Relaxed structures from a DFT study of these cases:
- a 2-atom Ir cluster on α-cristobalite SiO2(101) with 4.9 NH2 per nm²
- a single Ir adatom on α-cristobalite SiO2(101) with 4.9 NH2 per nm²
- a 3-atom Ir cluster on α-cristobalite SiO2(101) with 4.9 NH2 per nm²
- a 4-atom Ir cluster on α-cristobalite SiO2(101) with 4.9 NH2 per nm²
- a 5-atom Ir cluster on α-cristobalite SiO2(101) with 4.9 NH2 per nm²
- a 6-atom Ir cluster on α-cristobalite SiO2(101) with 4.9 NH2 per nm²

They can include metastable forms and reference structures, such as a clean host or a free molecule. Learned potentials proposed many of the starting structures, and made any amorphous part.

A slab (H24Ir3N8O56Si32, net moment 3 μB), relaxed in r2SCAN+rVV10 with the first 40 atoms held:
123
Lattice="12.8567 0 0 -2.0524 12.6918 0 0 0 27.6" pbc="T T F"
H 7.08 2.814 2
H 3.353 5.987 2
H -0.375 9.16 2
H 8.755 12.333 2
H 1.73 0.184 2.474
H 10.859 3.357 2.474
H 7.132 6.53 2.474
H 3.405 9.703 2.474
O 5.86 1.102 3.332
O 2.133 4.275 3.332
O 11.262 7.448 3.332
O 7.535 10.621 3.332
Si 6.589 2.542 3.355
Si 2.862 5.715 3.355
Si -0.866 8.888 3.355
Si 8.264 12.061 3.355
Si 2.254 0.294 3.843
O 9.267 0.518 3.774
Si 11.383 3.467 3.843
O 5.539 3.691 3.774
Si 7.656 6.64 3.843
O 1.812 6.864 3.774
Si 3.929 9.813 3.843
O 10.941 10.037 3.774
O 0 2.816 3.898
O 9.129 5.989 3.898
O 5.402 9.162 3.898
O 1.675 12.335 3.898
Si 5.232 0.017 4.345
O 2.383 1.84 4.29
Si 1.505 3.19 4.345
O 11.512 5.013 4.29
Si 10.634 6.363 4.345
O 7.785 8.186 4.29
Si 6.907 9.536 4.345
O 4.058 11.359 4.29
O 7.806 2.578 4.414
O 4.078 5.75 4.414
O 0.351 8.923 4.414
O 9.48 12.096 4.414
Si 9.105 1.72 4.849
Si 1.648 8.068 4.838
Si 10.777 11.237 4.849
O 10.409 2.674 4.867
Si 5.38 4.892 4.856
O 6.681 5.849 4.866
O 2.953 9.021 4.868
O -0.773 12.192 4.866
O 5.283 0.63 5.836
O 1.48 3.817 5.845
O 10.661 7.027 5.805
O 6.959 10.161 5.837
O 8.904 1.145 6.344
O 1.428 7.469 6.318
O 10.571 10.648 6.334
O 5.218 4.313 6.359
Si 4.721 0.361 7.32
O 9.422 5.278 7.316
Si 10.114 6.74 7.287
O 5.678 8.426 7.307
Si 6.421 9.86 7.328
O 0.231 2.09 7.371
Si 0.974 3.523 7.353
O 1.944 11.607 7.353
O 3.667 1.52 7.69
O 9.054 7.87 7.704
O 5.362 11.011 7.744
Si 9.518 1.269 7.836
O 3.587 6.942 7.766
Si 2.116 7.586 7.772
O -0.176 10.131 7.825
Si -1.67 10.756 7.826
O 10.99 0.608 7.899
Si 5.821 4.437 7.86
O -0.077 4.642 7.88
O 7.31 3.822 7.958
O 2.24 9.138 8.232
O 9.659 2.81 8.318
O 11.384 6.817 8.281
Si 5.056 7.344 8.337
Si 1.319 10.46 8.306
O -1.525 12.303 8.288
O 5.933 0.41 8.392
Si 12.502 0.964 8.378
O 2.23 3.568 8.367
Si 8.835 4.206 8.38
O 5.92 5.977 8.351
O 7.603 9.89 8.425
O 8.529 0.477 8.842
Si 3.514 2.686 8.814
Si -0.209 5.977 8.797
O 1.192 6.757 8.797
O 10.223 9.958 8.826
Si 5.168 12.21 8.812
O 4.849 3.606 8.857
Si 8.908 9.017 8.861
N 9.077 4.879 9.934
N 5.073 8.004 9.91
N -0.205 1.524 9.989
N 1.383 11.003 9.98
H 8.862 5.866 10.069
H 4.521 8.841 10.055
H 1.072 11.971 10.105
H 12.08 2.317 10.249
N 3.262 1.99 10.348
H 2.342 10.957 10.336
N 4.812 11.514 10.338
N 8.709 8.327 10.389
N -0.587 5.638 10.476
H 2.295 1.87 10.627
H 11.33 5.234 10.559
H 12.579 0.812 10.706
H 8.753 4.355 10.735
H 4.907 7.365 10.676
H 5.518 10.882 10.698
H 7.796 8.348 10.818
H 0.083 5.06 10.977
H 3.825 2.295 11.125
H 9.466 8.425 11.069
H 4.561 12.159 11.076
Ir 0.104 9.796 11.239
Ir -0.724 7.579 11.479
Ir -1.484 9.292 12.901

A slab (H24Ir3N8O56Si32, net moment 3 μB), relaxed in r2SCAN+rVV10 with the first 40 atoms held:
123
Lattice="12.8567 0 0 -2.0524 12.6918 0 0 0 27.6" pbc="T T F"
H 7.08 2.814 2
H 3.353 5.987 2
H -0.375 9.16 2
H 8.755 12.333 2
H 1.73 0.184 2.474
H 10.859 3.357 2.474
H 7.132 6.53 2.474
H 3.405 9.703 2.474
O 5.86 1.102 3.332
O 2.133 4.275 3.332
O 11.262 7.448 3.332
O 7.535 10.621 3.332
Si 6.589 2.542 3.355
Si 2.862 5.715 3.355
Si -0.866 8.888 3.355
Si 8.264 12.061 3.355
Si 2.254 0.294 3.843
O 9.267 0.518 3.774
Si 11.383 3.467 3.843
O 5.539 3.691 3.774
Si 7.656 6.64 3.843
O 1.812 6.864 3.774
Si 3.929 9.813 3.843
O 10.941 10.037 3.774
O 0 2.816 3.898
O 9.129 5.989 3.898
O 5.402 9.162 3.898
O 1.675 12.335 3.898
Si 5.232 0.017 4.345
O 2.383 1.84 4.29
Si 1.505 3.19 4.345
O 11.512 5.013 4.29
Si 10.634 6.363 4.345
O 7.785 8.186 4.29
Si 6.907 9.536 4.345
O 4.058 11.359 4.29
O 7.806 2.578 4.414
O 4.078 5.75 4.414
O 0.351 8.923 4.414
O 9.48 12.096 4.414
Si 5.373 4.892 4.845
Si 1.65 8.067 4.843
Si 9.105 1.719 4.857
O 10.408 2.675 4.867
O 6.681 5.844 4.866
O 2.955 9.019 4.868
Si 10.781 11.238 4.853
O -0.773 12.193 4.865
O 5.234 0.652 5.832
O 1.546 3.842 5.817
O 10.659 6.982 5.841
O 6.955 10.163 5.829
O 5.129 4.306 6.323
O 1.44 7.481 6.334
O 10.602 10.654 6.349
O 8.933 1.146 6.36
Si 4.695 0.369 7.328
O 0.279 2.053 7.255
Si 1.002 3.498 7.289
O 9.331 5.266 7.315
Si 10.082 6.692 7.317
O 5.67 8.45 7.339
Si 6.382 9.901 7.311
O 1.895 11.624 7.334
O -0.089 4.629 7.705
O 5.324 11.058 7.677
O 3.642 1.497 7.795
O 7.232 3.766 7.808
Si 5.763 4.433 7.804
O 3.554 7.009 7.85
Si 2.075 7.636 7.811
O 9.059 7.857 7.754
Si 9.496 1.287 7.874
Si -1.669 10.804 7.853
O 10.98 0.664 8.004
O -0.196 10.156 7.977
O 5.956 5.991 8.225
O 9.591 2.832 8.348
Si 8.702 4.182 8.35
Si 5.058 7.325 8.337
O 2.171 9.163 8.298
O -1.559 12.352 8.306
O 5.928 0.396 8.367
Si 12.509 1.047 8.36
O 2.191 3.542 8.361
O 11.305 6.714 8.39
O 7.598 9.97 8.379
Si 1.328 10.545 8.396
Si -0.251 5.838 8.747
O 4.8 3.671 8.832
O 1.064 6.806 8.79
Si 8.869 9.068 8.813
O 10.188 10.008 8.847
Si 5.156 12.208 8.817
O 8.528 0.458 8.869
Si 3.5 2.714 8.873
N -0.258 1.839 9.876
N 8.731 4.853 9.922
N 5.194 7.913 9.982
N 1.575 11.15 9.964
H 8.064 5.598 10.088
H 4.804 8.848 10.126
H 0.642 2.203 10.167
H 1.481 12.134 10.17
H 6.183 7.972 10.253
N 8.497 8.37 10.334
N 4.93 11.485 10.341
N 3.356 2.11 10.45
H -0.398 4.227 10.447
N -0.252 5.231 10.372
H 9.116 7.632 10.644
H 3.962 11.322 10.599
H 12.136 1.413 10.665
H 2.605 1.471 10.664
H 8.666 4.193 10.685
Ir 1.862 5.856 10.818
H 1.353 10.579 10.767
H -0.845 5.696 11.05
H 8.345 9.008 11.104
H 5.444 11.854 11.126
H 3.399 2.833 11.181
Ir 4.112 6.534 11.254
Ir 3 4.953 12.657

A slab (H24Ir3N8O56Si32, net moment 3 μB), relaxed in r2SCAN+rVV10 with the first 40 atoms held:
123
Lattice="12.8567 0 0 -2.0524 12.6918 0 0 0 27.6" pbc="T T F"
H 7.08 2.814 2
H 3.353 5.987 2
H -0.375 9.16 2
H 8.755 12.333 2
H 1.73 0.184 2.474
H 10.859 3.357 2.474
H 7.132 6.53 2.474
H 3.405 9.703 2.474
O 5.86 1.102 3.332
O 2.133 4.275 3.332
O 11.262 7.448 3.332
O 7.535 10.621 3.332
Si 6.589 2.542 3.355
Si 2.862 5.715 3.355
Si -0.866 8.888 3.355
Si 8.264 12.061 3.355
Si 2.254 0.294 3.843
O 9.267 0.518 3.774
Si 11.383 3.467 3.843
O 5.539 3.691 3.774
Si 7.656 6.64 3.843
O 1.812 6.864 3.774
Si 3.929 9.813 3.843
O 10.941 10.037 3.774
O 0 2.816 3.898
O 9.129 5.989 3.898
O 5.402 9.162 3.898
O 1.675 12.335 3.898
Si 5.232 0.017 4.345
O 2.383 1.84 4.29
Si 1.505 3.19 4.345
O 11.512 5.013 4.29
Si 10.634 6.363 4.345
O 7.785 8.186 4.29
Si 6.907 9.536 4.345
O 4.058 11.359 4.29
O 7.806 2.578 4.414
O 4.078 5.75 4.414
O 0.351 8.923 4.414
O 9.48 12.096 4.414
Si 9.1 1.716 4.843
Si 5.385 4.896 4.84
Si 1.651 8.068 4.847
O 10.404 2.673 4.868
O 6.681 5.856 4.863
O 2.954 9.021 4.865
Si 10.778 11.238 4.854
O -0.774 12.192 4.866
O 5.258 0.665 5.817
O 1.543 3.797 5.847
O 10.659 6.953 5.85
O 6.907 10.188 5.823
O 8.854 1.113 6.319
O 5.259 4.302 6.334
O 1.448 7.492 6.338
O 10.578 10.668 6.352
Si 4.652 0.486 7.299
O 0.073 2.175 7.3
Si 0.903 3.562 7.309
Si 10.008 6.769 7.31
O 5.457 8.615 7.335
Si 6.297 9.998 7.305
O 9.154 5.381 7.355
O 1.798 11.772 7.361
O 3.657 1.716 7.613
O -0.091 4.795 7.643
O 9.023 8.003 7.608
O 5.301 11.207 7.683
Si 9.449 1.296 7.808
O 10.907 0.631 7.906
Si 5.66 4.591 7.866
Si 1.979 7.708 7.851
Si -1.727 10.849 7.865
O 3.44 7.046 8.035
O -0.251 10.217 8.004
O 9.592 2.889 8.123
O 7.112 3.91 8.249
O 5.848 6.152 8.2
O 2.118 9.267 8.246
O -1.619 12.405 8.294
O 5.857 0.528 8.37
Si 12.405 1.066 8.359
Si 8.718 4.209 8.366
O 11.166 6.725 8.442
Si 4.961 7.498 8.393
O 7.51 9.977 8.373
Si 1.271 10.643 8.395
O 2.012 3.534 8.481
Si 3.407 2.769 8.837
O 4.563 3.912 8.804
Si -0.32 5.924 8.778
O 0.922 6.965 8.826
Si 8.815 9.112 8.784
Si 5.096 12.348 8.831
O 8.468 0.596 8.87
O 10.126 10.066 8.868
N 12.534 1.711 9.93
N 5.235 8.093 9.963
N 1.512 11.253 9.965
H 12.183 2.648 10.085
N 8.866 4.65 10.051
H 1.405 12.249 10.127
H 5.072 9.075 10.161
N -0.548 5.146 10.294
H 8.724 5.634 10.284
N 8.587 8.326 10.282
N 3.422 2.018 10.35
N 4.863 11.655 10.368
H 9.737 4.347 10.477
H 7.611 8.18 10.523
Ir 7.15 3.479 10.636
H 0.285 4.686 10.645
H 3.891 11.428 10.56
H 12.277 1.116 10.705
H 2.528 1.736 10.742
H 4.975 7.52 10.753
H 1.2 10.725 10.765
H -0.905 5.741 11.031
H 9.093 8.684 11.078
H 5.223 12.213 11.137
Ir 5.013 2.26 11.524
H 4.566 3.436 12.409
Ir 7.107 2.337 12.619

A slab (H24Ir3N8O56Si32, net moment 3 μB), relaxed in r2SCAN+rVV10 with the first 40 atoms held:
123
Lattice="12.8567 0 0 -2.0524 12.6918 0 0 0 27.6" pbc="T T F"
H 7.08 2.814 2
H 3.353 5.987 2
H -0.375 9.16 2
H 8.755 12.333 2
H 1.73 0.184 2.474
H 10.859 3.357 2.474
H 7.132 6.53 2.474
H 3.405 9.703 2.474
O 5.86 1.102 3.332
O 2.133 4.275 3.332
O 11.262 7.448 3.332
O 7.535 10.621 3.332
Si 6.589 2.542 3.355
Si 2.862 5.715 3.355
Si -0.866 8.888 3.355
Si 8.264 12.061 3.355
Si 2.254 0.294 3.843
O 9.267 0.518 3.774
Si 11.383 3.467 3.843
O 5.539 3.691 3.774
Si 7.656 6.64 3.843
O 1.812 6.864 3.774
Si 3.929 9.813 3.843
O 10.941 10.037 3.774
O 0 2.816 3.898
O 9.129 5.989 3.898
O 5.402 9.162 3.898
O 1.675 12.335 3.898
Si 5.232 0.017 4.345
O 2.383 1.84 4.29
Si 1.505 3.19 4.345
O 11.512 5.013 4.29
Si 10.634 6.363 4.345
O 7.785 8.186 4.29
Si 6.907 9.536 4.345
O 4.058 11.359 4.29
O 7.806 2.578 4.414
O 4.078 5.75 4.414
O 0.351 8.923 4.414
O 9.48 12.096 4.414
Si 9.098 1.723 4.838
Si 5.379 4.897 4.838
Si 1.646 8.059 4.841
O 10.41 2.666 4.87
O 6.681 5.854 4.861
O 2.949 9.018 4.866
Si 10.783 11.233 4.851
O -0.778 12.199 4.87
O 5.189 0.652 5.835
O 10.727 7.03 5.81
O 6.947 10.187 5.826
O 1.553 3.772 5.85
O 8.828 1.154 6.324
O 5.204 4.321 6.325
O 1.443 7.418 6.309
O 10.658 10.595 6.337
Si 10.273 6.726 7.321
O 5.729 8.398 7.275
Si 6.442 9.845 7.318
Si 4.74 0.501 7.388
Si 1.149 3.605 7.405
O 9.695 5.221 7.351
O 2.011 11.719 7.54
O 11.04 0.649 7.611
O 0.335 2.205 7.58
O 7.476 3.903 7.648
Si 2.157 7.592 7.746
O 9.139 7.797 7.737
Si 9.542 1.238 7.761
Si 5.95 4.415 7.753
O 0.122 4.8 7.773
O 3.62 6.921 7.76
Si -1.621 10.757 7.84
O 5.38 10.951 7.826
O 3.719 1.628 7.873
O -0.114 10.183 8.011
O 2.323 9.173 8.054
O -1.589 12.318 8.24
O 6.102 0.524 8.276
Si 12.47 0.981 8.304
O 9.686 2.745 8.343
Si 8.923 4.182 8.312
O 5.982 5.949 8.3
Si 5.107 7.303 8.292
O 2.423 3.731 8.376
O 11.502 6.878 8.357
O 7.68 9.865 8.354
Si 1.432 10.485 8.361
O 8.685 0.358 8.819
O 5.179 3.47 8.77
Si 8.96 8.991 8.825
O 10.286 9.927 8.85
Si 5.216 12.241 8.793
Si -0.098 5.983 8.862
O 1.238 6.913 8.89
Si 3.663 2.866 9.041
N 8.966 4.815 9.896
N 5.166 7.985 9.865
N 12.051 1.39 9.985
H 11.531 2.27 10.026
H 8.764 5.803 10.019
H 4.73 8.895 9.963
N 1.653 10.712 10.106
H 2.646 10.901 10.295
N 4.722 11.701 10.348
H 11.478 0.676 10.431
N -0.448 5.465 10.437
N 8.684 8.356 10.377
H 8.54 4.284 10.641
H 11.447 5.215 10.631
H 4.877 7.396 10.634
H 1.415 9.856 10.609
H 7.726 8.293 10.691
N 3.717 3.879 10.756
Ir 0.496 12.332 10.82
Ir 1.087 1.541 10.864
H 4.612 4.324 10.916
H 5.405 11.236 10.931
H 4.229 12.398 10.898
H 0.197 4.882 10.95
Ir 3.459 1.86 11.093
H 2.954 4.438 11.108
H 9.327 8.537 11.13

A slab (H24Ir3N8O56Si32, net moment 3 μB), relaxed in r2SCAN+rVV10 with the first 40 atoms held:
123
Lattice="12.8567 0 0 -2.0524 12.6918 0 0 0 27.6" pbc="T T F"
H 7.08 2.814 2
H 3.353 5.987 2
H -0.375 9.16 2
H 8.755 12.333 2
H 1.73 0.184 2.474
H 10.859 3.357 2.474
H 7.132 6.53 2.474
H 3.405 9.703 2.474
O 5.86 1.102 3.332
O 2.133 4.275 3.332
O 11.262 7.448 3.332
O 7.535 10.621 3.332
Si 6.589 2.542 3.355
Si 2.862 5.715 3.355
Si -0.866 8.888 3.355
Si 8.264 12.061 3.355
Si 2.254 0.294 3.843
O 9.267 0.518 3.774
Si 11.383 3.467 3.843
O 5.539 3.691 3.774
Si 7.656 6.64 3.843
O 1.812 6.864 3.774
Si 3.929 9.813 3.843
O 10.941 10.037 3.774
O 0 2.816 3.898
O 9.129 5.989 3.898
O 5.402 9.162 3.898
O 1.675 12.335 3.898
Si 5.232 0.017 4.345
O 2.383 1.84 4.29
Si 1.505 3.19 4.345
O 11.512 5.013 4.29
Si 10.634 6.363 4.345
O 7.785 8.186 4.29
Si 6.907 9.536 4.345
O 4.058 11.359 4.29
O 7.806 2.578 4.414
O 4.078 5.75 4.414
O 0.351 8.923 4.414
O 9.48 12.096 4.414
Si 5.373 4.893 4.843
Si 1.65 8.068 4.843
Si 10.778 11.238 4.848
Si 9.107 1.719 4.858
O 10.408 2.677 4.865
O 6.681 5.843 4.865
O 2.955 9.019 4.867
O -0.773 12.19 4.865
O 5.224 0.644 5.839
O 1.547 3.839 5.815
O 10.668 6.976 5.845
O 6.96 10.162 5.829
O 5.131 4.307 6.321
O 1.448 7.496 6.341
O 10.569 10.646 6.335
O 8.953 1.148 6.365
Si 4.697 0.355 7.34
O 0.332 2.031 7.272
Si 1.014 3.494 7.29
O 9.355 5.242 7.306
Si 10.097 6.672 7.321
O 5.689 8.43 7.325
Si 6.393 9.884 7.31
O 1.892 11.613 7.338
O -0.091 4.615 7.688
O 5.333 11.035 7.685
O 3.66 1.483 7.84
O 7.249 3.762 7.781
Si 5.777 4.421 7.796
O 3.564 7.014 7.849
Si 2.083 7.635 7.819
O 9.065 7.828 7.763
Si -1.672 10.778 7.825
Si 9.52 1.279 7.879
O -0.2 10.117 7.886
O 11.014 0.683 8.016
O 5.96 5.977 8.23
O 2.226 3.601 8.335
Si 8.711 4.174 8.346
Si 5.071 7.317 8.334
O 2.175 9.161 8.325
O -1.534 12.319 8.282
O 5.943 0.38 8.366
Si 12.554 1.026 8.379
O 9.594 2.819 8.37
O 11.315 6.691 8.401
O 7.612 9.949 8.375
Si 1.297 10.524 8.377
Si -0.24 5.811 8.746
O 4.832 3.635 8.821
O 1.073 6.786 8.783
Si 8.88 9.045 8.815
O 10.202 9.981 8.835
Si 5.17 12.192 8.817
O 8.552 0.429 8.859
Si 3.488 2.734 8.872
N -0.162 1.778 9.908
N 8.719 4.858 9.911
N 5.215 7.923 9.973
N 1.431 11.137 9.963
H 8.046 5.6 10.067
H 4.833 8.863 10.104
H 6.205 7.975 10.243
H 0.928 11.99 10.176
H 0.795 1.856 10.258
N 8.508 8.359 10.341
N 4.92 11.491 10.347
N 3.098 2.185 10.436
H -0.27 4.152 10.401
N -0.208 5.17 10.357
H 12.105 1.42 10.646
H 3.953 11.376 10.626
H 8.661 4.207 10.683
H 9.123 7.617 10.651
H 1.313 10.472 10.716
Ir 1.876 5.875 10.817
H 3.79 1.58 10.863
H 2.952 2.977 11.086
H -0.827 5.57 11.053
H 8.366 9.001 11.109
H 5.483 11.793 11.127
Ir 4.121 6.575 11.265
Ir 2.996 5.028 12.696

A slab (H24Ir3N8O56Si32, net moment 3 μB), relaxed in PBEsol with the first 40 atoms held:
123
Lattice="12.8567 0 0 -2.0524 12.6918 0 0 0 27.6" pbc="T T F"
H 7.08 2.814 2
H 3.353 5.987 2
H -0.375 9.16 2
H 8.755 12.333 2
H 1.73 0.184 2.474
H 10.859 3.357 2.474
H 7.132 6.53 2.474
H 3.405 9.703 2.474
O 5.86 1.102 3.332
O 2.133 4.275 3.332
O 11.262 7.448 3.332
O 7.535 10.621 3.332
Si 6.589 2.542 3.355
Si 2.862 5.715 3.355
Si -0.866 8.888 3.355
Si 8.264 12.061 3.355
Si 2.254 0.294 3.843
O 9.267 0.518 3.774
Si 11.383 3.467 3.843
O 5.539 3.691 3.774
Si 7.656 6.64 3.843
O 1.812 6.864 3.774
Si 3.929 9.813 3.843
O 10.941 10.037 3.774
O 0 2.816 3.898
O 9.129 5.989 3.898
O 5.402 9.162 3.898
O 1.675 12.335 3.898
Si 5.232 0.017 4.345
O 2.383 1.84 4.29
Si 1.505 3.19 4.345
O 11.512 5.013 4.29
Si 10.634 6.363 4.345
O 7.785 8.186 4.29
Si 6.907 9.536 4.345
O 4.058 11.359 4.29
O 7.806 2.578 4.414
O 4.078 5.75 4.414
O 0.351 8.923 4.414
O 9.48 12.096 4.414
Si 9.105 1.723 4.862
O 10.417 2.672 4.883
Si 5.378 4.889 4.868
O 6.684 5.852 4.877
Si 1.651 8.059 4.854
O 2.955 9.022 4.885
Si 10.786 11.237 4.869
O -0.766 12.195 4.885
O 5.2 0.65 5.833
O 1.581 3.84 5.82
O 10.68 6.989 5.837
O 6.909 10.178 5.841
O 1.427 7.439 6.338
O 8.889 1.184 6.38
O 5.193 4.321 6.37
O 10.643 10.677 6.396
Si 1.028 3.658 7.325
Si 10.068 6.754 7.312
Si 6.339 9.939 7.338
Si 4.682 0.524 7.364
O 0.234 2.231 7.374
O 9.268 5.345 7.351
O 5.533 8.534 7.367
O 1.948 11.735 7.528
O -0.054 4.843 7.596
O 9.051 7.973 7.634
O 3.655 1.704 7.724
Si 2.023 7.611 7.834
O 5.32 11.12 7.78
Si 9.485 1.366 7.882
Si 5.717 4.496 7.903
Si -1.71 10.866 7.932
O 10.981 0.758 7.955
O 3.495 6.962 7.969
O 7.196 3.833 8.055
O 2.178 9.191 8.181
O -0.21 10.274 8.169
O 5.994 0.628 8.31
O 5.92 6.07 8.296
Si 12.496 1.148 8.407
O 9.582 2.908 8.381
O 2.217 3.797 8.406
O 11.256 6.79 8.42
Si 5.006 7.399 8.402
O 7.558 9.964 8.409
Si 1.355 10.56 8.442
O -1.646 12.417 8.387
Si 8.707 4.284 8.451
Si -0.281 5.914 8.799
Si 8.853 9.07 8.819
Si 5.126 12.353 8.822
O 8.557 0.523 8.921
O 4.691 3.817 8.933
O 1.015 6.907 8.904
O 10.166 10.031 8.924
Si 3.407 2.735 9.017
N 12.446 1.885 10.021
H 12.09 2.866 10.016
N 8.948 4.983 10
N 5.18 8.022 10.001
H 8.756 5.991 10.098
H 4.742 8.931 10.167
N 1.685 10.881 10.164
N -0.584 5.103 10.28
N 8.561 8.291 10.318
H 2.724 11.017 10.281
Ir 1.65 1.993 10.432
N 4.587 11.771 10.36
H 7.562 8.222 10.548
H 11.3 5.171 10.599
Ir 2.882 0.011 10.733
H 11.933 1.355 10.734
H 4.913 7.38 10.749
H 8.583 4.481 10.809
H 1.405 10.093 10.765
H 4.106 12.528 10.879
H 0.085 5.177 11.045
H 5.292 11.35 10.968
Ir 4.173 1.925 11.135
H 9.11 8.573 11.127
H 6.297 3.294 11.765
N 5.499 2.805 12.176
H 5.405 3.014 13.171

A slab (H24Ir3N8O56Si32, net moment 3 μB), relaxed in rev-vdW-DF2 with the first 40 atoms held:
123
Lattice="12.8567 0 0 -2.0524 12.6918 0 0 0 27.6" pbc="T T F"
H 7.08 2.814 2
H 3.353 5.987 2
H -0.375 9.16 2
H 8.755 12.333 2
H 1.73 0.184 2.474
H 10.859 3.357 2.474
H 7.132 6.53 2.474
H 3.405 9.703 2.474
O 5.86 1.102 3.332
O 2.133 4.275 3.332
O 11.262 7.448 3.332
O 7.535 10.621 3.332
Si 6.589 2.542 3.355
Si 2.862 5.715 3.355
Si -0.866 8.888 3.355
Si 8.264 12.061 3.355
Si 2.254 0.294 3.843
O 9.267 0.518 3.774
Si 11.383 3.467 3.843
O 5.539 3.691 3.774
Si 7.656 6.64 3.843
O 1.812 6.864 3.774
Si 3.929 9.813 3.843
O 10.941 10.037 3.774
O 0 2.816 3.898
O 9.129 5.989 3.898
O 5.402 9.162 3.898
O 1.675 12.335 3.898
Si 5.232 0.017 4.345
O 2.383 1.84 4.29
Si 1.505 3.19 4.345
O 11.512 5.013 4.29
Si 10.634 6.363 4.345
O 7.785 8.186 4.29
Si 6.907 9.536 4.345
O 4.058 11.359 4.29
O 7.806 2.578 4.414
O 4.078 5.75 4.414
O 0.351 8.923 4.414
O 9.48 12.096 4.414
Si 9.098 1.719 4.86
O 10.418 2.665 4.896
Si 5.38 4.891 4.859
O 6.688 5.854 4.887
Si 1.648 8.057 4.858
O 2.957 9.021 4.892
Si 10.783 11.23 4.872
O -0.768 12.197 4.895
O 5.21 0.639 5.849
O 10.703 7.006 5.835
O 6.935 10.206 5.833
O 1.581 3.793 5.857
O 5.197 4.292 6.348
O 1.426 7.41 6.331
O 8.806 1.154 6.356
O 10.632 10.608 6.372
Si 10.143 6.752 7.332
O 5.575 8.527 7.317
Si 6.373 9.939 7.331
Si 4.717 0.517 7.392
Si 1.069 3.628 7.39
O 9.416 5.299 7.367
O 0.245 2.218 7.484
O 1.964 11.745 7.596
O 10.978 0.625 7.719
O 0.028 4.842 7.693
O 9.07 7.923 7.68
Si 9.499 1.29 7.816
O 3.703 1.709 7.777
Si 5.835 4.498 7.829
Si 2.098 7.594 7.798
O 5.333 11.1 7.79
O 7.303 3.799 7.916
O 3.566 6.906 7.867
Si -1.66 10.796 7.892
O 2.287 9.184 8.103
O -0.161 10.177 8.068
O 6.042 6.076 8.21
O 6.032 0.621 8.349
Si 12.435 1.026 8.328
O 9.677 2.825 8.334
Si 5.066 7.367 8.334
O -1.589 12.371 8.277
Si 8.805 4.211 8.41
O 11.343 6.832 8.427
O 7.588 9.948 8.41
Si 1.386 10.5 8.43
O 2.251 3.706 8.496
Si 8.885 9.055 8.843
Si 5.161 12.326 8.848
O 8.617 0.475 8.92
O 4.833 3.854 8.904
Si -0.202 5.961 8.866
O 1.121 6.931 8.919
O 10.213 10.005 8.919
Si 3.55 2.805 9.033
N 12.143 1.575 9.998
H 11.737 2.523 10.003
N 8.956 4.842 9.999
N 5.176 7.966 9.95
H 8.775 5.844 10.132
H 4.694 8.851 10.126
N 1.629 10.7 10.188
N -0.501 5.316 10.406
N 8.615 8.329 10.37
H 2.638 10.886 10.369
N 4.658 11.725 10.39
H 11.507 0.963 10.523
H 11.399 5.143 10.709
H 4.926 7.302 10.684
H 7.636 8.246 10.65
H 1.386 9.836 10.697
H 8.539 4.309 10.761
Ir 1.253 1.579 10.906
Ir 0.528 12.363 10.891
H 0.219 4.969 11.032
H 5.362 11.245 10.954
H 4.206 12.444 10.966
Ir 3.675 1.958 11.104
H 5.392 3.949 11.135
H 9.215 8.577 11.153
N 4.96 3.244 11.737
H 5.031 3.498 12.725
